Relaxed crystal structures

LaAu (Cmcm), relaxed in r2SCAN:
{"group": "Cmcm", "cell": {"a": 3.992, "b": 11.548, "c": 4.811}, "sites": [["La", "4c", 0, 0.1349, 0.25], ["Au", "4c", 0, 0.4128, 0.25]]}

LaAgCd (P-6m2), relaxed in r2SCAN:
{"group": "P-6m2", "cell": {"a": 4.966, "c": 3.584}, "sites": [["La", "1a", 0, 0, 0], ["Ag", "1d", "1/3", "2/3", 0.5], ["Cd", "1f", "2/3", "1/3", 0.5]]}

LaAg2In (Fm-3m), relaxed in r2SCAN:
{"group": "Fm-3m", "cell": {"a": 7.202}, "sites": [["La", "4a", 0, 0, 0], ["In", "4b", 0.5, 0.5, 0.5], ["Ag", "8c", 0.25, 0.25, 0.25]]}

LaYAg2 (P4/mmm), relaxed in r2SCAN:
{"group": "P4/mmm", "cell": {"a": 3.678, "c": 7.585}, "sites": [["La", "1a", 0, 0, 0], ["Y", "1b", 0, 0, 0.5], ["Ag", "2h", 0.5, 0.5, 0.2777]]}

CaLaAgCd (P4mm), relaxed in r2SCAN:
{"group": "P4mm", "cell": {"a": 3.783, "c": 7.748}, "sites": [["La", "1a", 0, 0, 0], ["Ag", "1b", 0.5, 0.5, 0.2486], ["Ca", "1a", 0, 0, 0.4816], ["Cd", "1b", 0.5, 0.5, 0.7341]]}

LaCuZn (P-6m2), relaxed in r2SCAN:
{"group": "P-6m2", "cell": {"a": 4.461, "c": 3.763}, "sites": [["La", "1a", 0, 0, 0], ["Cu", "1d", "1/3", "2/3", 0.5], ["Zn", "1f", "2/3", "1/3", 0.5]]}

La2MgCu2 (Cmmm), relaxed in r2SCAN:
{"group": "Cmmm", "cell": {"a": 4.385, "b": 15.059, "c": 3.776}, "sites": [["La", "4j", 0, 0.3633, 0.5], ["Cu", "4i", 0, 0.2033, 0], ["Mg", "2a", 0, 0, 0]]}

LiLaMg2 (P4/mmm), relaxed in PBEsol:
{"group": "P4/mmm", "cell": {"a": 3.456, "c": 8.299}, "sites": [["La", "1a", 0, 0, 0], ["Li", "1b", 0, 0, 0.5], ["Mg", "2h", 0.5, 0.5, 0.2961]]}

LaCu (Cmcm), relaxed in r2SCAN:
{"group": "Cmcm", "cell": {"a": 4.086, "b": 10.56, "c": 4.6}, "sites": [["La", "4c", 0, 0.1442, 0.25], ["Cu", "4c", 0, 0.4402, 0.25]]}

LaYAu2 (Amm2), relaxed in r2SCAN:
{"group": "Amm2", "cell": {"a": 4.718, "b": 3.881, "c": 11.249}, "sites": [["La", "2a", 0, 0, 0.135], ["Au", "2a", 0, 0, 0.4087], ["Y", "2b", 0.5, 0, 0.8615], ["Au", "2b", 0.5, 0, 0.5845]]}
